Relaxed structures from a DFT study of these cases:
- the reaction O-[C3H9Si]* + HfCl4 → O-HfCl3* + [C3H9Si]Cl at a full inhibitor layer of (dimethylamino)trimethylsilane (bound by SiMe3(NMe2) + H* → SiC3H9* + C2H7N; 0.7 per nm²) on methylated amorphous SiO2 (a model of SiOCH), with 2.8 Si-CH3 and 1.4 OH per nm²
- the reaction O-H* + HfCl4 → O-HfCl3* + HCl at a full inhibitor layer of (dimethylamino)trimethylsilane (bound by SiMe3(NMe2) + H* → SiC3H9* + C2H7N; 0.7 per nm²) on methylated amorphous SiO2 (a model of SiOCH), with 2.8 Si-CH3 and 1.4 OH per nm²
- HfCl4 adsorbed on a full inhibitor layer of (dimethylamino)trimethylsilane (bound by SiMe3(NMe2) + H* → SiC3H9* + C2H7N; 0.7 per nm²) on methylated amorphous SiO2 (a model of SiOCH), with 2.8 Si-CH3 and 1.4 OH per nm²

They can include metastable forms and reference structures, such as a clean host or a free molecule. Learned potentials proposed many of the starting structures, and made any amorphous part.

A slab (C7H28O56Si30), relaxed in r2SCAN+rVV10 with the first 34 atoms held:
121
Lattice="12.0481 0 0 -0.1842 12.0409 0 0 0 27.5" pbc="T T F"
H 6.495 8.504 6
H 1.397 2.37 6.221
H 5.891 4.253 6.189
H 11.44 11.547 6.235
O 0.269 11.591 6.618
O 0.771 2.226 6.933
O 8.161 3.645 7.092
H 10.633 4.226 7.212
Si 6.606 3.958 7.436
Si 6.571 8.685 7.449
Si 0.771 0.764 7.654
O 7.192 10.182 7.743
H 2.94 4.14 7.884
Si 9.444 3.98 8.027
O 5.941 2.668 8.148
O 7.549 7.546 8.092
O 5.076 8.57 8.086
O 2.237 0.405 8.21
O 6.488 5.182 8.481
O 9.145 0.083 8.704
O 11.695 0.874 8.784
O 9.067 5.368 8.81
O 3.884 10.753 8.875
O 9.703 2.679 8.951
Si 7.654 6.183 8.968
Si 7.948 10.878 9
Si 3.326 0.06 9.347
Si 10.2 1.178 9.301
Si 4.285 9.267 9.312
O 8.806 9.659 9.647
O 2.968 8.441 9.835
O 6.863 11.426 10.101
O 5.329 9.28 10.562
O 2.308 11.819 10.685
Si 3.014 4.297 9.331
O 3.01 5.892 9.466
O 4.473 1.164 9.663
Si 5.367 2.515 9.67
O 4.383 3.745 9.99
O 1.802 3.598 10.155
O 7.307 6.466 10.516
Si 2.851 7.023 10.579
O 6.539 2.635 10.805
O 10.326 1.085 10.904
Si 9.201 9.485 11.214
O 1.41 6.79 11.29
O 10.678 10.035 11.483
O 11.731 3.252 11.552
O 4.138 7.03 11.58
Si 1.302 3.312 11.671
O 9.02 7.97 11.721
Si 7.09 11.469 11.715
Si 10.471 2.323 11.938
O 9.046 3.152 11.881
Si 4.971 8.399 11.917
Si 7.578 2.415 12.035
Si 7.676 7.093 11.951
Si 2.007 0.293 12.132
O 7.93 0.85 12.053
O 8.174 10.354 12.098
O 1.974 1.927 12.219
O 0.317 11.835 12.34
O 6.411 7.966 12.517
O 1.687 4.572 12.649
O 5.861 11.272 12.745
Si 1.159 6.119 12.753
Si 11.435 10.607 12.79
O 3.979 9.242 12.869
O 7.999 5.963 13.033
O 0.279 9.354 13.282
O 2.74 11.608 13.255
O 10.768 1.805 13.426
O 11.697 6.129 13.353
O 7.063 2.762 13.534
H 9.214 3.89 13.733
O 1.932 7.166 13.743
O 10.414 11.235 13.899
Si 3.357 10.274 13.956
Si 1.135 8.476 14.342
Si 5.957 11.257 14.412
Si 10.308 0.693 14.513
O 9.178 4.28 14.617
Si 8.502 5.769 14.572
H 7.024 9.121 14.742
H 8.265 10.367 14.691
O 8.747 0.985 14.79
O 6.199 0.74 14.932
Si 7.369 1.86 14.898
Si 11.296 6.486 14.93
O 2.263 9.497 14.881
O 9.706 6.812 14.952
O 4.526 10.714 14.952
C 7.265 10.139 15.051
H 2.179 0.81 15.316
H 6.226 5.474 15.422
O 0.058 7.856 15.379
H 1.658 2.463 15.647
H 11.441 4.168 15.734
C 7.105 6.04 15.733
H 6.84 7.099 15.737
O 11.113 0.881 15.87
C 1.839 1.486 16.104
H 0.869 5.091 16.1
C 11.826 5.134 16.06
H 7.264 10.175 16.144
C 7.272 2.758 16.494
H 6.372 3.369 16.56
H 8.143 3.379 16.682
H 0.51 10.453 16.694
H 2.666 1.595 16.811
H 7.359 5.759 16.755
Si 0.313 0.846 16.95
H 11.469 5.328 17.074
H 7.209 1.996 17.275
C 0.342 11.134 17.53
H 11.664 2.96 18.033
H 11.504 10.79 18.068
H 1.2 11.042 18.201
C 11.871 1.944 18.372
H 10.974 1.565 18.867
H 0.618 1.996 19.119

A slab (C7Cl4H28HfO56Si30), relaxed in r2SCAN+rVV10 with the first 34 atoms held:
126
Lattice="12.0481 0 0 -0.1842 12.0409 0 0 0 27.5" pbc="T T F"
H 6.495 8.504 6
H 1.397 2.37 6.221
H 5.891 4.253 6.189
H 11.44 11.547 6.235
O 0.269 11.591 6.618
O 0.771 2.226 6.933
O 8.161 3.645 7.092
H 10.633 4.226 7.212
Si 6.606 3.958 7.436
Si 6.571 8.685 7.449
Si 0.771 0.764 7.654
O 7.192 10.182 7.743
H 2.94 4.14 7.884
Si 9.444 3.98 8.027
O 5.941 2.668 8.148
O 7.549 7.546 8.092
O 5.076 8.57 8.086
O 2.237 0.405 8.21
O 6.488 5.182 8.481
O 9.145 0.083 8.704
O 11.695 0.874 8.784
O 9.067 5.368 8.81
O 3.884 10.753 8.875
O 9.703 2.679 8.951
Si 7.654 6.183 8.968
Si 7.948 10.878 9
Si 3.326 0.06 9.347
Si 10.2 1.178 9.301
Si 4.285 9.267 9.312
O 8.806 9.659 9.647
O 2.968 8.441 9.835
O 6.863 11.426 10.101
O 5.329 9.28 10.562
O 2.308 11.819 10.685
Si 3.019 4.3 9.332
O 3.017 5.894 9.473
O 4.473 1.164 9.664
Si 5.369 2.513 9.671
O 4.386 3.744 9.992
O 1.804 3.605 10.155
O 7.299 6.463 10.514
Si 2.848 7.025 10.583
O 6.539 2.626 10.813
O 10.328 1.089 10.904
Si 9.197 9.474 11.213
O 1.408 6.794 11.294
O 11.725 3.268 11.541
O 10.679 10.014 11.472
O 4.129 7.038 11.591
Si 1.296 3.322 11.668
O 9.011 7.961 11.72
Si 7.093 11.466 11.715
Si 10.476 2.329 11.933
O 9.046 3.149 11.892
Si 4.964 8.407 11.92
Si 7.581 2.405 12.041
Si 7.664 7.088 11.952
Si 1.997 0.297 12.126
O 7.945 0.843 12.053
O 8.173 10.346 12.098
O 1.959 1.931 12.213
O 0.308 11.831 12.313
O 6.402 7.967 12.517
O 1.68 4.577 12.652
O 5.863 11.285 12.747
Si 1.151 6.127 12.758
Si 11.445 10.592 12.768
O 3.976 9.262 12.868
O 7.977 5.956 13.034
O 11.688 6.141 13.348
O 0.303 9.352 13.259
O 2.721 11.627 13.266
O 10.799 1.804 13.416
O 7.067 2.736 13.544
H 9.217 3.91 13.728
O 1.929 7.166 13.755
O 10.421 11.219 13.876
Si 3.345 10.289 13.958
Si 1.134 8.482 14.349
Si 5.964 11.239 14.414
Si 10.344 0.677 14.483
O 9.16 4.284 14.618
Si 8.487 5.775 14.574
H 7.055 9.097 14.597
O 8.797 0.989 14.803
H 8.261 10.363 14.791
H 2.79 1.81 14.868
Si 7.408 1.845 14.91
Si 11.279 6.502 14.927
O 9.688 6.824 14.933
O 2.261 9.505 14.885
O 4.515 10.739 14.948
O 6.25 0.713 14.962
H 4.297 2.703 14.992
C 7.24 10.079 15.032
H 2.752 3.563 15.093
C 3.274 2.646 15.375
H 6.212 5.486 15.442
O 0.039 7.876 15.369
H 11.494 4.174 15.685
C 7.096 6.053 15.741
H 6.833 7.113 15.735
O 11.222 0.832 15.832
C 11.812 5.151 16.049
H 0.854 5.155 16.132
H 7.149 10.002 16.118
C 7.306 2.766 16.489
H 6.445 3.434 16.494
H 8.2 3.348 16.697
H 7.359 5.785 16.765
H 11.412 5.285 17.057
Si 3.278 2.383 17.206
H 3.245 11.962 17.214
H 7.178 2.034 17.291
H 4.997 0.687 17.438
Hf 11.218 0.561 17.734
C 3.942 0.739 17.72
Cl 1.212 2.489 17.795
H 3.56 4.758 17.83
Cl 9.227 11.135 17.854
H 5.058 3.853 18.09
C 3.971 3.807 18.177
Cl 0.65 11.167 18.534
H 3.858 0.586 18.796
Cl 10.241 2.306 18.964
H 3.728 3.701 19.236

A slab (C4Cl3H19HfO56Si29), relaxed in r2SCAN+rVV10 with the first 34 atoms held:
112
Lattice="12.0481 0 0 -0.1842 12.0409 0 0 0 27.5" pbc="T T F"
H 6.495 8.504 6
H 1.397 2.37 6.221
H 5.891 4.253 6.189
H 11.44 11.547 6.235
O 0.269 11.591 6.618
O 0.771 2.226 6.933
O 8.161 3.645 7.092
H 10.633 4.226 7.212
Si 6.606 3.958 7.436
Si 6.571 8.685 7.449
Si 0.771 0.764 7.654
O 7.192 10.182 7.743
H 2.94 4.14 7.884
Si 9.444 3.98 8.027
O 5.941 2.668 8.148
O 7.549 7.546 8.092
O 5.076 8.57 8.086
O 2.237 0.405 8.21
O 6.488 5.182 8.481
O 9.145 0.083 8.704
O 11.695 0.874 8.784
O 9.067 5.368 8.81
O 3.884 10.753 8.875
O 9.703 2.679 8.951
Si 7.654 6.183 8.968
Si 7.948 10.878 9
Si 3.326 0.06 9.347
Si 10.2 1.178 9.301
Si 4.285 9.267 9.312
O 8.806 9.659 9.647
O 2.968 8.441 9.835
O 6.863 11.426 10.101
O 5.329 9.28 10.562
O 2.308 11.819 10.685
Si 3.017 4.3 9.33
O 3.017 5.894 9.466
O 4.472 1.163 9.661
Si 5.366 2.514 9.669
O 4.385 3.745 9.99
O 1.804 3.602 10.15
O 7.309 6.462 10.517
Si 2.851 7.023 10.579
O 6.534 2.62 10.81
O 10.327 1.091 10.904
Si 9.204 9.482 11.212
O 1.409 6.79 11.287
O 11.728 3.27 11.538
O 10.681 10.033 11.477
O 4.137 7.031 11.581
Si 1.301 3.319 11.666
O 9.023 7.968 11.718
Si 7.093 11.466 11.715
Si 10.465 2.346 11.917
O 9.035 3.16 11.864
Si 4.971 8.4 11.918
Si 7.577 2.41 12.037
Si 7.679 7.091 11.953
Si 2.009 0.294 12.134
O 7.939 0.845 12.068
O 8.178 10.351 12.096
O 1.962 1.928 12.208
O 0.32 11.83 12.352
O 6.412 7.964 12.515
O 1.689 4.575 12.645
O 5.865 11.267 12.743
Si 1.159 6.123 12.753
Si 11.431 10.603 12.788
O 3.981 9.246 12.869
O 8.009 5.966 13.037
O 0.251 9.35 13.309
O 2.745 11.615 13.255
O 10.757 1.83 13.409
O 11.699 6.127 13.355
O 7.075 2.757 13.539
H 9.196 3.889 13.744
O 1.931 7.177 13.736
O 10.389 11.247 13.877
Si 3.357 10.279 13.957
Si 1.132 8.475 14.357
Si 5.964 11.245 14.411
Si 10.306 0.706 14.475
O 9.156 4.273 14.63
Si 8.501 5.773 14.582
H 7.084 9.12 14.671
H 8.28 10.403 14.749
O 6.231 0.725 14.93
O 8.781 1.027 14.861
Si 7.37 1.872 14.917
Si 11.308 6.47 14.94
O 2.261 9.503 14.874
O 9.718 6.798 14.966
C 7.273 10.126 15.047
O 4.531 10.712 14.951
H 6.229 5.472 15.438
O 0.07 7.836 15.396
H 11.392 4.153 15.723
C 7.097 6.064 15.728
H 6.813 7.117 15.687
O 11.242 0.871 15.791
Cl 2.428 1.976 15.819
H 0.88 4.998 16.016
C 11.84 5.095 16.04
H 7.218 10.101 16.138
C 7.211 2.779 16.5
H 6.293 3.367 16.529
H 8.058 3.425 16.712
H 7.352 5.831 16.762
Hf 0.651 1.062 16.989
H 11.551 5.284 17.076
H 7.139 2.025 17.287
Cl 1.016 10.997 17.761
Cl 0.005 2.424 18.75
